Relaxed surfaces of Nb2O5 (P64)

Miller indices refer to the conventional cell with roughly a = 15.3 Å, c = 3.1 Å. A slab's termination, or an adsorbate's site, needn't be the most stable one. Unless it was free, the lattice is the bulk crystal's, which may come from another functional.

A (21-31) slab (48 Nb and 120 O atoms), relaxed in r2SCAN with the first 86 atoms held:
168
Lattice="16.1469 0 0 -6.5892 15.6864 0 0 0 28.9167" pbc="T T F"
Nb 6.673 6.326 11.371
O 8.637 0.433 11.524
Nb 6.816 1.364 11.682
O -2.044 6.665 11.661
Nb 1.98 7.12 11.98
O -0.93 9.22 11.96
O 9.746 4.628 12.118
O 5.069 5.248 12.059
O 6.02 8.01 12.115
O 10.808 7.054 12.182
O 5.938 10.735 12.285
O 7.578 2.89 12.363
O -3.451 9.11 12.42
Nb 10.306 0.671 12.597
O 1.436 11.449 12.602
O -1.526 4.347 12.68
Nb 10.627 8.964 12.743
O -1.881 11.768 12.707
O 0.422 6.296 12.818
O 1.647 8.682 12.885
O 7.565 6.148 12.966
O 3.173 3.843 13.112
O -2.113 14.629 13.13
O 8.837 8.65 13.242
O 0.325 13.777 13.205
Nb 11.156 5.371 13.302
Nb -1.344 6.043 13.428
Nb 2.234 13.063 13.441
O 3.138 6.685 13.492
O 6.575 0.85 13.551
O 4.09 9.452 13.557
Nb -1.711 10.037 13.593
O 10.835 10.722 13.603
O 3.979 12.197 13.565
O 2.978 14.827 13.829
Nb 4.36 5.032 13.915
O 11.62 0.931 14.04
Nb 7.267 7.798 14.03
Nb 5.319 10.956 14.028
O 12.807 6.076 14.074
O 9.231 1.904 14.183
O 11.337 3.668 14.239
Nb 7.41 2.836 14.34
O 5.676 3.729 14.268
O -1.45 8.136 14.32
Nb -0.825 14.826 14.459
Nb 2.574 8.591 14.638
O -0.336 10.692 14.619
O 5.663 6.72 14.718
O 10.34 6.1 14.777
O 11.401 8.526 14.84
O 6.613 9.481 14.774
O 6.531 12.207 14.944
O 8.172 4.361 15.021
O -2.857 10.581 15.078
Nb 10.9 2.143 15.256
O -0.932 5.819 15.339
O 2.03 12.921 15.26
Nb 11.221 10.436 15.402
O -1.287 13.24 15.366
O 1.015 7.768 15.477
O 2.24 10.154 15.543
O 8.159 7.619 15.625
O 5.069 0.414 15.789
O 3.767 5.315 15.771
O 9.431 10.121 15.901
O 0.918 15.248 15.864
Nb 11.75 6.843 15.961
Nb -0.75 7.515 16.086
Nb 2.827 14.534 16.1
O 7.169 2.321 16.21
O 3.732 8.157 16.151
O 4.684 10.923 16.215
O 4.573 13.669 16.223
Nb -1.117 11.508 16.252
O -4.719 12.194 16.262
O 10.161 0.612 16.487
Nb 4.954 6.504 16.574
O 12.214 2.403 16.698
O -2.747 7.548 16.733
Nb 7.861 9.269 16.688
Nb 5.913 12.428 16.686
O 11.931 5.14 16.898
O 6.269 5.201 16.926
Nb 6.358 0.611 17.118
O 7.207 10.953 17.433
O 12.414 6.295 7.225
O 9.564 8.15 8.36
Nb 12.654 6.23 8.899
O -1.925 7.306 9.255
O 12.704 4.268 9.514
O 2.792 3.427 9.63
O -0.625 4.053 9.626
O 10.582 5.648 9.551
O 5.669 9.125 9.713
Nb 9.913 7.58 9.91
O 11.927 7.814 9.893
Nb 1.178 4.4 10.018
O -2.396 10.182 9.977
O 0.216 11.784 10.039
O -2.388 13.092 10.109
O 8.049 6.587 10.218
O 1.484 6.217 10.275
O 3.373 10.625 10.477
Nb 10.861 4.016 10.702
Nb -2.373 8.431 10.821
Nb -1.608 11.736 10.769
Nb 14.061 3.743 10.92
Nb 1.914 11.743 10.863
O 5.196 2.047 11.047
O 13.879 2.067 11.047
O 10.027 9.24 11.008
O 10.553 2.266 11.078
O 3.467 7.921 11.08
Nb 4.772 9.427 11.132
O 2.554 13.35 11.34
Nb 3.272 2.759 11.421
O 2.538 1.268 11.649
O 1.276 3.746 11.643
O 4.734 15.315 11.737
O 12.274 4.411 11.894
O -1.022 9.474 16.694
O 9.835 3.507 16.837
Nb 8.01 4.46 16.96
O 6.304 8.125 17.195
O -4.091 9.866 17.159
Nb 3.041 10.335 17.23
O 11.06 7.583 17.561
O -0.045 11.378 17.739
O 2.596 11.88 17.747
O 6.868 13.807 17.829
Nb 11.495 3.608 17.861
O -0.083 7.535 17.935
O -2.575 12.081 17.88
Nb -4.309 11.559 18.025
O 2.607 14.473 17.983
O 8.168 1.115 18.103
O 8.328 5.868 18.146
Nb -0.136 9.358 18.361
O 8.32 8.983 18.542
O 1.764 9.424 18.491
O 4.914 6.692 18.582
Nb 12.521 8.523 18.618
O 7.771 3.512 18.682
O 5.033 12.21 18.695
Nb 10.007 0.319 18.846
O 10.015 11.824 18.845
O 10.701 2.036 18.927
O 5.874 1.065 18.982
O 10.264 4.974 19.037
Nb 6.471 7.648 19.104
O -1.821 8.998 19.258
Nb 6.044 13.467 19.415
O 11.896 10.001 19.488
Nb 8.479 10.91 19.472
Nb 7.511 1.824 19.732
O 12.518 4.08 19.656
O 4.835 15.016 19.681
O 12.173 7.081 19.978
O 5.896 9.003 19.988
Nb 8.428 4.93 20.082
O 7.365 12.392 20.231
O 8.801 0.645 20.413
Nb 11.467 5.414 20.354
O 7.283 6.288 20.452
O 8.955 10.192 20.933
O 7.76 3.325 20.988
O 9.882 5.237 21.417

A (12-31) slab (48 Nb and 120 O atoms), relaxed in r2SCAN with the first 79 atoms held:
168
Lattice="16.1469 0 0 6.5892 15.6864 0 0 0 28.218" pbc="T T F"
O 9.696 3.921 11.137
Nb 13.163 8.574 11.246
O 16.148 10.567 11.303
O 14.495 12.632 11.434
O 10.216 6.497 11.471
O 16.754 7.877 11.726
O 7.751 7.673 11.773
Nb 10.778 0.12 11.897
O 5.381 2.229 11.853
Nb 9.516 8.324 11.882
Nb 6.192 6.525 12.026
O 13.512 6.731 12.078
O 4.676 5.152 12.181
Nb 12.826 13.415 12.207
O 11.513 8.854 12.253
Nb 16.316 12.272 12.308
Nb 7.126 1.665 12.521
O 5.034 8.037 12.461
O 20.552 10.696 12.509
O 2.829 3.393 12.594
O 13.98 9.437 12.647
Nb 10.477 4.872 12.696
O 9.105 10.062 12.707
O 18.3 6.167 12.852
O 16.557 14.129 12.864
O 9.035 1.086 13.001
O 12.388 11.744 12.959
O 18.05 11.736 13.026
O 18.656 9.057 13.141
O 11.512 14.499 13.193
O 14.078 4.516 13.282
O 7.33 3.282 13.367
O 11.473 0.57 13.683
O 10.647 3.202 13.693
Nb 3.447 4.752 13.706
Nb 17.052 7.902 13.689
O 9.102 5.393 13.796
O 6.526 6.462 13.83
O 11.623 5.841 13.946
Nb 12.569 10.046 13.905
Nb 19.366 10.745 13.943
Nb 13.692 6.193 13.994
O 15.482 6.782 13.993
O 15.554 12.039 13.962
O 9.622 7.969 14.13
O 13.901 14.104 14.093
O 6.381 1.057 14.221
O 7.157 9.144 14.432
O 16.16 9.348 14.384
O 4.787 3.701 14.512
Nb 8.922 9.795 14.541
Nb 10.185 1.592 14.556
Nb 5.598 7.996 14.684
O 12.918 8.203 14.736
O 4.082 6.623 14.839
O 10.919 10.326 14.912
Nb 12.232 14.887 14.865
Nb 15.722 13.743 14.966
O 4.441 9.509 15.119
Nb 6.533 3.136 15.18
O 19.959 12.167 15.168
O 2.235 4.864 15.252
O 13.386 10.908 15.305
Nb 9.883 6.343 15.354
O 8.511 11.534 15.366
O 17.706 7.639 15.511
O 15.963 15.6 15.522
O 11.795 13.215 15.618
O 8.441 2.558 15.659
O 17.456 13.207 15.685
O 18.063 10.529 15.799
O 4.329 0.285 15.851
O 13.485 5.988 15.941
O 6.736 4.753 16.025
O 10.88 2.042 16.341
O 10.053 4.673 16.351
Nb 2.853 6.224 16.364
Nb 18.772 12.217 16.602
Nb 13.099 7.664 16.653
O 13.583 6.517 7.332
O 10.226 7.422 7.435
O 12.634 11.772 7.903
O 8.46 5.694 8.801
O 15.397 11.385 8.766
O 11.245 5.093 9.007
Nb 13.293 6.379 9.003
Nb 10.091 6.881 9.029
O 13.89 14.186 8.966
Nb 13.52 11.926 9.33
O 5.397 3.907 9.468
Nb 6.806 5.203 9.538
O 13.795 4.57 9.651
O 11.893 7.55 9.718
Nb 16.975 11.066 9.76
O 14.38 7.68 9.908
O 3.041 2.517 9.988
O 5.868 6.681 9.96
O 5.176 9.476 10.017
O 18.59 10.023 10.007
O 9.528 8.545 10.062
Nb 14.433 15.466 10.109
Nb 11.27 3.557 10.228
O 13.164 10.234 10.218
O 19.157 7.332 10.403
O 16.175 15.17 10.396
O 17.312 12.665 10.493
O 7.635 1.671 10.584
O 11.161 1.723 10.581
O 12.137 13.042 10.593
Nb 4.202 3.322 10.933
O 16.379 5.11 10.854
Nb 17.698 6.472 11.112
Nb 3.897 9.249 11.087
O 14.885 2.633 11.335
O 7.236 4.986 11.298
Nb 14.619 4.302 11.354
O 18.774 14.971 11.46
O 12.189 4.215 11.669
O 13.557 15.287 11.787
O 8.343 6.779 16.318
Nb 16.444 9.219 16.305
O 6.807 0.005 16.377
O 15.071 8.034 16.388
O 5.975 8.032 16.536
Nb 11.873 11.512 16.466
O 9.165 9.278 16.597
O 14.901 13.6 16.73
O 11.089 7.202 16.778
O 5.867 2.391 17.069
Nb 9.488 2.964 17.109
O 3.555 7.985 17.21
O 11.969 9.454 17.218
Nb 8.468 10.923 17.187
Nb 5.395 0.719 17.391
O 4.027 5.074 17.426
Nb 4.924 9.486 17.401
O 10.209 11.828 17.383
O 6.654 10.548 17.574
O 20.03 11.031 17.555
O 15.232 10.042 17.809
Nb 14.821 15.239 17.757
Nb 8.119 5.827 17.94
O 8.897 1.275 18.028
O 17.974 6.516 18.035
O 17.538 9.182 17.962
O 16.957 11.781 17.981
O 12.897 11.532 18.124
Nb 10.326 8.689 18.33
O 18.87 13.475 18.294
O 8.685 4.142 18.521
O 13.6 7.974 18.484
O 13.126 15.518 18.721
O 9.308 7.073 18.783
O 6.552 6.038 18.885
Nb 13.328 9.814 18.924
O 9.15 9.945 18.913
Nb 18.848 7.907 19.022
Nb 4.772 5.25 19.124
O 15.988 14.397 19.094
O 4.365 8.999 19.168
Nb 17.326 13.077 19.19
Nb 16.494 10.132 19.412
O 11.634 9.204 19.67
O 4.807 3.699 19.867
O 3.604 6.476 19.995
O 14.732 10.035 20.229
O 17.532 8.806 20.277
O 17.156 11.682 20.467

A (30-31) slab (60 Nb and 150 O atoms), relaxed in r2SCAN with the first 121 atoms held:
210
Lattice="15.8473 0 0 7.9236 16.5719 0 0 0 30.8288" pbc="T T F"
Nb 16.87 11.429 11.203
Nb 6.901 0.187 11.334
O 16.725 16.019 11.559
O 18.642 10.769 11.686
O 10.696 1.426 11.778
O 2.856 2.367 11.921
O 9.401 3.772 11.912
O 10.207 6.295 11.909
O 7.393 1.835 11.977
O 2.494 5.21 12.014
O 13.564 6.221 11.959
O 19.008 8.059 11.961
Nb 9.758 8.213 12.247
O 11.829 8.554 12.243
O 14.37 8.898 12.182
O 6.977 5.111 12.252
O 7.947 7.749 12.483
Nb 19.995 9.72 12.474
O 13.075 11.38 12.518
O 12.51 14.224 12.62
Nb 3.776 3.737 12.784
Nb 17.418 7.13 12.866
Nb 18.161 16.521 12.855
O 9.654 10.047 12.955
O 16.378 11.412 12.972
Nb 6.353 6.799 13.09
Nb 10.517 4.754 13.228
O 14.969 13.647 13.164
O 14.323 16.373 13.182
O 14.117 4.062 13.266
O 20.915 11.163 13.445
O 5.129 2.616 13.465
O 15.824 6.214 13.522
O 4.763 5.614 13.616
O 5.43 8.457 13.555
O 16.794 8.715 13.551
Nb 13.254 9.754 13.583
Nb 16.87 13.164 13.767
Nb 6.901 1.922 13.898
Nb 14.013 5.822 13.865
O 8.802 1.182 14.123
Nb 13.533 14.665 14.112
O 17.372 15.023 14.096
O 11.942 5.692 14.18
O 18.642 12.504 14.25
O 10.696 3.161 14.342
O 11.261 0.464 14.456
O 7.393 3.571 14.541
O 2.856 4.103 14.485
O 9.401 5.507 14.476
O 10.207 8.03 14.473
O 13.564 7.957 14.523
O 19.008 9.794 14.525
O 18.341 6.946 14.578
O 14.37 10.633 14.746
O 6.977 6.846 14.816
Nb 9.758 9.948 14.811
O 11.829 10.289 14.808
O 7.947 9.485 15.047
Nb 19.995 11.455 15.038
O 13.075 13.116 15.082
O 12.51 15.959 15.184
Nb 3.776 5.472 15.348
Nb 10.238 1.685 15.419
Nb 17.418 8.866 15.43
O 9.654 11.782 15.519
O 16.378 13.148 15.536
O 6.399 1.537 15.746
Nb 6.353 8.535 15.654
O 14.969 15.383 15.728
O 14.117 5.798 15.83
Nb 10.517 6.49 15.792
O 5.129 4.351 16.029
O 20.915 12.899 16.009
O 15.824 7.949 16.086
O 5.43 10.193 16.119
O 16.794 10.451 16.115
Nb 13.254 11.489 16.147
O 4.763 7.349 16.18
Nb 16.87 14.9 16.331
Nb 14.013 7.558 16.429
Nb 6.901 3.658 16.463
O 9.448 0.187 16.66
O 8.802 2.918 16.687
O 11.942 7.427 16.744
Nb 13.533 16.4 16.676
O 18.642 14.24 16.814
O 10.696 4.897 16.906
O 11.261 2.199 17.02
O 2.856 5.838 17.049
O 9.401 7.242 17.041
O 10.207 9.765 17.037
O 7.393 5.306 17.105
O 18.341 8.681 17.142
O 13.564 9.692 17.087
O 19.008 11.53 17.089
O 14.37 12.368 17.31
O 6.977 8.582 17.38
Nb 9.758 11.684 17.375
O 11.829 12.025 17.372
O 7.947 11.22 17.612
Nb 19.995 13.191 17.602
O 13.075 14.851 17.646
O 4.586 1.123 17.748
Nb 3.776 7.208 17.912
Nb 10.238 3.42 17.984
Nb 17.418 10.601 17.994
O 9.654 13.517 18.083
O 16.378 14.883 18.1
Nb 6.353 10.27 18.218
O 7.046 0.546 18.292
O 6.399 3.272 18.311
O 14.117 7.533 18.395
Nb 10.517 8.225 18.356
O 5.129 6.087 18.593
O 20.915 14.634 18.574
O 15.824 9.685 18.651
O 21.277 11.928 18.683
Nb 14.013 9.293 18.993
Nb 5.61 1.563 19.24
O 9.448 1.922 19.224
O 12.642 5.407 7.328
O 12.966 11.364 7.5
O 9.617 6.806 7.913
O 15.475 10.222 7.973
O 18.839 8.749 8.7
Nb 17.187 9.863 8.733
Nb 13.867 10.952 8.872
Nb 12.659 5.453 9.026
O 5.306 6.731 9.035
O 17.67 11.512 9.169
O 18.596 6.152 9.444
O 10.62 4.568 9.536
O 14.063 6.691 9.539
Nb 9.611 6.443 9.568
O 7.878 5.486 9.718
O 13.205 9.398 9.682
O 13.045 3.642 9.78
O 11.641 6.944 9.871
Nb 4.076 7.74 9.896
O 12.629 12.454 10.017
O 13.826 16.396 9.971
O 9.458 8.263 10.426
O 16.567 9.503 10.38
O 15.858 4.082 10.496
Nb 6.161 5.348 10.534
Nb 17.32 5.316 10.48
O 15.018 12.004 10.483
O 4.921 9.33 10.798
Nb 10.79 3.12 10.874
Nb 13.24 7.869 10.925
O 4.885 4.085 10.957
O 16.55 6.838 11.095
Nb 14.184 3.498 11.367
O 5.327 6.855 11.387
O 14.287 1.82 11.524
Nb 13.497 12.818 11.515
O 17.335 13.172 11.602
O 11.98 3.878 12.028
O 19.368 15.405 12.264
Nb 13.184 13.237 18.619
O 4.82 8.983 18.782
Nb 6.81 5.281 18.905
O 8.657 4.371 19.015
O 16.814 12.086 18.961
Nb 8.949 0.108 19.141
O 12.006 8.947 19.347
O 13.323 11.238 19.321
O 19.069 12.998 19.432
O 10.46 6.641 19.539
O 10.23 11.471 19.515
O 18.78 7.415 19.67
O 9.524 9.039 19.733
O 18.786 16.146 19.732
O 10.985 4.062 19.825
O 18.288 10.209 19.76
Nb 9.836 13.242 19.869
O 7.037 10.503 19.958
O 11.559 13.837 19.974
Nb 19.735 14.628 20.092
O 14.114 13.343 20.187
Nb 9.702 5.237 20.355
O 7.606 6.053 20.352
Nb 19.572 8.915 20.451
O 16.051 16.529 20.645
O 8.047 13.144 20.662
O 4.894 1.358 20.78
Nb 6.353 12.195 20.788
Nb 17.495 12.381 20.826
O 14.381 9.674 20.92
O 20.543 10.772 20.882
Nb 10.614 10.065 21.061
Nb 13.961 11.474 21.085
O 21.159 13.827 21.124
O 17.83 14.086 21.199
O 5.297 7.986 21.385
O 15.821 11.933 21.618
O 12.208 11.134 21.762
O 9.439 10.839 22.03
O 10.803 8.411 22.245
O 9.738 5.577 22.327
O 19.038 9.295 22.25
O 18.64 11.925 22.463
O 6.099 11.786 22.57
Nb 20.127 10.832 22.689
Nb 9.649 7.271 23.054
Nb 5.944 8.009 23.127
O 7.965 7.914 23.261
O 5.366 6.628 23.949
O 5.202 9.58 23.916

A (11-21) slab (48 Nb and 120 O atoms), relaxed in r2SCAN with the first 82 atoms held:
168
Lattice="16.1469 0 0 -7.1829 14.4613 0 0 0 28.4601" pbc="T T F"
O 10.808 7.213 11.086
O -0.93 9.383 11.267
O 0.422 6.351 11.572
O 7.565 6.178 11.69
O 11.62 0.853 11.787
Nb 11.156 5.353 11.878
O 5.938 10.812 11.865
Nb -1.419 13.476 11.87
Nb 10.627 8.987 11.989
O 9.231 1.783 12.106
Nb -1.344 5.99 12.125
O 1.647 8.684 12.076
O 3.138 6.609 12.306
O 1.436 11.456 12.307
Nb 7.41 2.669 12.433
Nb 4.36 4.906 12.419
O 8.837 8.586 12.422
O 11.337 3.506 12.486
O 5.676 3.561 12.525
O -1.881 11.75 12.469
O 12.807 5.903 12.766
O 4.09 9.317 12.878
Nb 7.267 7.604 13.039
Nb -1.711 9.885 13.022
Nb 10.9 1.82 13.205
O 10.835 10.557 13.158
O 0.325 13.632 13.328
O 5.069 0.023 13.411
O 8.172 4.044 13.382
O -1.45 7.883 13.387
O 3.979 12.014 13.391
Nb 2.234 12.888 13.429
O 10.34 5.798 13.461
O 5.663 6.418 13.517
Nb 5.319 10.709 13.618
Nb 2.574 8.272 13.783
O -0.932 5.418 13.963
O 11.401 8.17 13.97
O 10.161 0.089 14.134
O 6.613 9.122 14.08
O 7.169 1.82 14.175
O -0.336 10.341 14.15
O 3.767 4.844 14.294
O 1.015 7.309 14.456
O 8.159 7.135 14.574
O -2.857 10.147 14.582
O 12.214 1.811 14.671
O 6.531 11.77 14.749
Nb 11.75 6.31 14.762
Nb -0.825 14.434 14.754
Nb -4.926 9.945 14.873
O 9.824 2.741 14.99
Nb -0.75 6.948 15.009
O 2.24 9.642 14.96
O 3.732 7.567 15.19
O 2.03 12.414 15.191
Nb 8.003 3.627 15.316
Nb 4.954 5.864 15.302
O 9.431 9.544 15.305
O 6.269 4.519 15.409
O 11.931 4.464 15.37
O -1.287 12.708 15.353
O -2.747 6.861 15.65
O 4.684 10.274 15.762
Nb 7.861 8.562 15.923
Nb -1.117 10.843 15.906
O -4.719 11.515 16.041
Nb 11.494 2.778 16.089
O 8.101 0.129 16.212
O 5.663 0.98 16.295
O 8.765 5.002 16.266
O 10.933 6.756 16.345
O -0.856 8.841 16.271
O 4.573 12.972 16.275
Nb 2.827 13.845 16.312
O 6.257 7.376 16.401
Nb 5.913 11.667 16.502
O -0.339 6.376 16.846
O 10.755 1.047 17.018
O 7.207 10.08 16.964
O 7.763 2.778 17.059
O 4.361 5.801 17.178
O 9.935 8.672 7.569
O 10.474 6.049 8.298
O 6.079 1.406 8.408
O -2.796 9.143 8.68
Nb 9.788 7.773 8.982
O 10.82 2.469 9.071
O 7.928 7.231 9.06
Nb 10.845 4.386 9.172
O 5.555 9.67 9.162
O 4.318 14.086 9.195
O 8.839 0.445 9.299
Nb 7.196 1.362 9.699
Nb 10.604 0.78 10.056
O 3.363 8.192 10.063
O 3.128 10.956 10.082
O 12.261 4.808 10.159
Nb 6.533 6.765 10.303
Nb -2.427 8.673 10.296
O 10.205 9.405 10.253
O -0.024 12.719 10.392
O 7.49 3.07 10.48
O 5.136 5.614 10.523
O -2.105 6.881 10.451
O 9.749 4.697 10.595
Nb 4.59 9.759 10.556
Nb 1.711 12.163 10.637
O -2.662 13.769 10.744
Nb 2.022 7.247 11.038
O 6.06 8.21 11.372
O 6.643 0.895 11.499
O -1.432 4.387 11.546
O 2.564 13.578 11.458
O 3.055 4.094 11.669
O -3.484 9.3 11.844
Nb 3.036 9.062 16.666
O -4.495 9.158 17.125
O 1.73 8.06 17.245
O -2.439 10.757 17.383
O -0.188 11.616 17.37
Nb 7.004 1.014 17.552
O 8.829 8.154 17.55
O 12.857 2.933 17.659
Nb -4.464 10.927 17.742
O 10.391 3.621 17.751
O 7.131 12.817 17.757
Nb -0.84 7.788 17.895
O 2.757 10.532 18.024
Nb 5.466 6.942 18.122
Nb 11.5 7.188 18.13
Nb 8.588 4.81 18.187
O 4.281 8.378 18.156
O 2.72 13.373 18.193
O -2.669 7.624 18.291
O 0.193 9.532 18.419
O 6.954 5.607 18.502
O -0.972 13.855 18.536
O 8.956 1.13 18.636
O 9.755 6.061 18.639
O 9.969 10.764 18.644
O 5.168 11.331 18.586
Nb -1.555 12.098 18.679
O 6.769 8.702 18.839
Nb 11.769 3.56 18.941
O -3.473 12.173 18.956
O 12.112 5.449 19.052
Nb 8.841 9.282 19.074
O 10.619 8.322 19.361
Nb 6.479 12.358 19.362
O 6.694 1.755 19.52
Nb 3.469 14.418 19.589
Nb 3.458 10.67 19.731
O 11.255 1.927 19.862
O 8.797 3.686 19.906
O 5.285 13.857 19.913
O -0.531 7.813 20.024
O 7.583 11.015 20.007
Nb 8.402 1.886 20.158
Nb 0.169 9.515 20.167
O -0.927 11.146 20.221
O 5.503 7.043 20.286
O 3.261 12.324 20.392
Nb 6.333 8.632 20.581
O 1.975 9.728 20.644
O 8.265 8.628 20.837
O 4.924 9.887 20.845
O 9.422 0.398 21.002

A (11-20) slab (24 Nb and 60 O atoms), relaxed in r2SCAN:
84
Lattice="3.0962 0 0 0 27.4483 0 0 0 32.839" pbc="T T F"
O 0.925 10.038 7.429
O 1.59 18.749 8.427
Nb 2.417 9.508 8.483
O 1.049 8.211 9.038
O 1.956 14.327 9.225
Nb 0.271 18.636 9.675
O 2.271 10.75 9.767
O 0.275 16.625 9.799
O 2.994 20.754 9.898
O 2.743 5.902 9.964
Nb 0.387 14.848 10.213
O 2.876 23.076 10.623
Nb 1.427 6.906 10.721
Nb 1.274 21.901 10.714
O 1.552 18.771 10.967
O 0.471 12.898 11.081
O 2.711 8.07 11.289
Nb 2.231 11.597 11.661
O 2.027 15.142 11.681
O 0.591 10.56 12.051
O 1.133 21.451 12.444
O 1.43 5.948 12.495
O 0.626 16.897 13.107
O 2.028 12.301 13.485
Nb 2.28 15.849 13.515
O 2.563 19.397 13.459
O 1.766 8.952 13.952
O 0.485 14.534 14.094
Nb 1.107 20.265 14.142
O 0.013 4.29 14.185
Nb 1.541 5.408 14.237
O 0.077 6.817 14.724
Nb 0.414 12.578 14.956
O 2.438 21.446 14.954
Nb 0.325 8.756 15.06
O 0.836 23.798 15.191
O 0.313 10.787 15.301
O 2.267 16.712 15.365
O 0.895 19.063 15.682
O 1.977 13.073 15.956
Nb 2.366 23.213 16.14
O 1.627 5.161 16.362
O 1.627 8.564 16.477
Nb 2.366 17.959 16.699
O 1.977 0.651 16.883
O 0.895 22.109 17.157
O 0.313 2.937 17.538
O 2.267 24.46 17.474
O 0.836 17.375 17.648
Nb 0.325 4.968 17.779
Nb 0.414 1.146 17.883
O 2.438 19.727 17.885
O 0.077 6.907 18.115
Nb 1.541 8.316 18.602
O 0.013 9.434 18.654
Nb 1.107 20.907 18.697
O 0.485 26.638 18.745
O 1.766 4.772 18.887
Nb 2.28 25.323 19.324
O 2.028 1.423 19.354
O 2.563 21.776 19.38
O 0.626 24.275 19.732
O 1.43 7.776 20.344
O 1.133 19.721 20.395
O 0.591 3.164 20.788
Nb 2.231 2.127 21.178
O 2.027 26.031 21.158
O 2.711 5.654 21.55
O 0.471 0.826 21.758
O 1.552 22.401 21.872
Nb 1.427 6.818 22.118
Nb 1.274 19.271 22.125
O 2.876 18.096 22.216
Nb 0.387 26.324 22.626
O 2.743 7.822 22.875
O 2.994 20.418 22.941
O 0.275 24.548 23.04
O 2.271 2.975 23.072
Nb 0.271 22.536 23.163
O 1.956 26.845 23.614
O 1.049 5.513 23.8
Nb 2.417 4.216 24.356
O 1.59 22.423 24.412
O 0.925 3.686 25.41

A (12-31) slab (48 Nb and 120 O atoms), relaxed in r2SCAN with the first 90 atoms held:
168
Lattice="16.1469 0 0 6.5892 15.6864 0 0 0 28.7108" pbc="T T F"
O 16.16 9.348 11.24
Nb 5.598 7.996 11.541
O 12.918 8.203 11.592
O 4.082 6.623 11.695
Nb 15.722 13.743 11.822
Nb 6.533 3.136 12.036
O 4.441 9.509 11.975
O 19.959 12.167 12.024
O 2.235 4.864 12.108
Nb 9.883 6.343 12.211
O 13.386 10.908 12.161
O 8.511 11.534 12.222
O 17.706 7.639 12.367
O 15.963 15.6 12.379
O 8.441 2.558 12.515
O 11.795 13.215 12.474
O 17.456 13.207 12.541
O 4.329 0.285 12.707
O 18.063 10.529 12.655
O 13.485 5.988 12.797
O 6.736 4.753 12.881
O 10.88 2.042 13.198
O 10.053 4.673 13.207
Nb 2.853 6.224 13.22
Nb 16.459 9.374 13.203
O 8.509 6.865 13.31
O 5.932 7.934 13.345
Nb 11.976 11.517 13.42
O 11.03 7.313 13.46
Nb 13.099 7.664 13.509
O 14.889 8.254 13.507
Nb 18.772 12.217 13.458
O 14.96 13.51 13.476
O 9.029 9.44 13.645
O 13.307 15.576 13.608
O 5.788 2.529 13.736
O 6.563 10.616 13.946
O 15.567 10.82 13.899
O 4.193 5.172 14.027
Nb 9.591 3.063 14.071
Nb 8.329 11.267 14.055
Nb 5.005 9.468 14.199
O 12.324 9.674 14.251
Nb 5.049 0.672 14.38
O 3.488 8.095 14.354
O 10.325 11.797 14.427
Nb 15.129 15.215 14.481
O 19.994 10.98 14.634
Nb 5.939 4.608 14.694
O 19.365 13.639 14.683
O 17.788 6.336 14.767
O 12.792 12.38 14.82
Nb 9.29 7.815 14.869
O 7.917 13.006 14.88
O 8.78 1.386 15.037
O 17.112 9.111 15.025
O 11.201 14.687 15.132
O 7.848 4.029 15.174
O 16.863 14.679 15.199
O 17.469 12.001 15.314
O 3.735 1.756 15.366
O 6.143 6.225 15.54
O 12.891 7.46 15.455
O 10.286 3.513 15.856
O 9.459 6.145 15.866
Nb 18.406 7.695 15.879
Nb 15.865 10.845 15.862
O 7.915 8.336 15.969
O 5.338 9.406 16.004
O 10.436 8.784 16.119
Nb 11.382 12.989 16.078
Nb 18.178 13.689 16.116
O 14.367 14.982 16.135
Nb 12.505 9.136 16.167
O 14.295 9.726 16.166
O 6.125 1.361 16.266
O 8.435 10.912 16.303
O 5.194 4 16.395
O 5.97 12.088 16.605
O 14.973 12.292 16.558
Nb 8.997 4.535 16.729
O 3.6 6.644 16.685
Nb 7.735 12.738 16.714
Nb 20.558 10.94 16.858
O 11.731 11.146 16.909
Nb 4.455 2.144 17.038
O 9.732 13.269 17.085
O 19.4 12.452 17.293
O 18.771 15.11 17.341
O 17.194 7.808 17.426
O 12.272 13.073 7.458
O 7.072 1.189 7.956
O 14.823 12.601 8.359
Nb 12.978 12.887 8.971
O 12.716 5.532 9.166
Nb 16.47 12.457 9.331
O 18.153 11.534 9.432
O 12.641 10.988 9.452
Nb 7.591 1.534 9.567
O 4.648 10.639 9.568
O 9.358 10.322 9.691
O 9.389 1.037 9.834
Nb 11.092 4.786 9.893
O 11.715 14.176 9.926
O 18.503 8.851 9.959
O 16.723 14.096 9.954
O 7.411 3.287 10.129
O 11.105 3.047 10.343
O 15.524 6.787 10.266
O 9.461 5.584 10.402
Nb 19.451 10.696 10.599
Nb 17.088 7.877 10.655
Nb 13.864 5.765 10.792
O 14.453 4.195 10.905
O 7.192 8.695 10.883
O 15.733 11.92 10.894
O 13.98 13.973 10.91
O 6.441 0.857 11.024
Nb 12.392 9.934 10.979
O 11.923 0.365 11.105
O 5.002 3.25 11.176
O 9.934 8.106 11.202
Nb 8.922 9.708 11.22
Nb 10.553 1.324 11.388
O 11.737 5.551 11.42
Nb 12.246 14.875 11.552
O 10.911 10.488 11.926
O 19.07 9.52 17.21
Nb 7.866 1.012 17.376
O 7.132 5.42 17.439
O 8.211 2.835 17.523
Nb 4.944 5.506 17.545
O 7.015 14.463 17.498
Nb 8.434 9.363 17.558
O 12.069 13.799 17.613
O 16.222 10.369 17.815
O 16.847 13.393 17.861
O 3.971 0.78 18.232
O 12.398 8.973 18.207
O 4.025 3.994 18.267
O 6.946 9.771 18.28
O 9.655 0.561 18.443
Nb 17.602 9.313 18.402
Nb 14.931 12.472 18.615
Nb 17.482 14.938 18.644
O 6.785 0.796 18.712
O 8.52 7.69 18.734
Nb 11.728 10.586 18.668
Nb 10.573 14.553 18.684
O 9.167 5.012 18.799
O 20.798 11.076 18.783
O 7.727 12.374 18.832
O 9.925 10.286 18.874
Nb 7.697 6.101 19.023
O 18.232 11.251 19.084
O 14.615 14.047 19.144
O 5.697 6.143 19.235
O 13.346 11.541 19.22
Nb 7.132 13.992 19.255
Nb 19.909 12.573 19.571
O 8.737 14.819 19.639
O 21.431 13.63 19.936
O 18.62 14.054 19.928
O 11.21 13.945 20.138
O 16.003 11.943 20.333
O 17.442 9.219 20.368
Nb 17.566 11.087 20.766
O 19.299 11.83 21.258
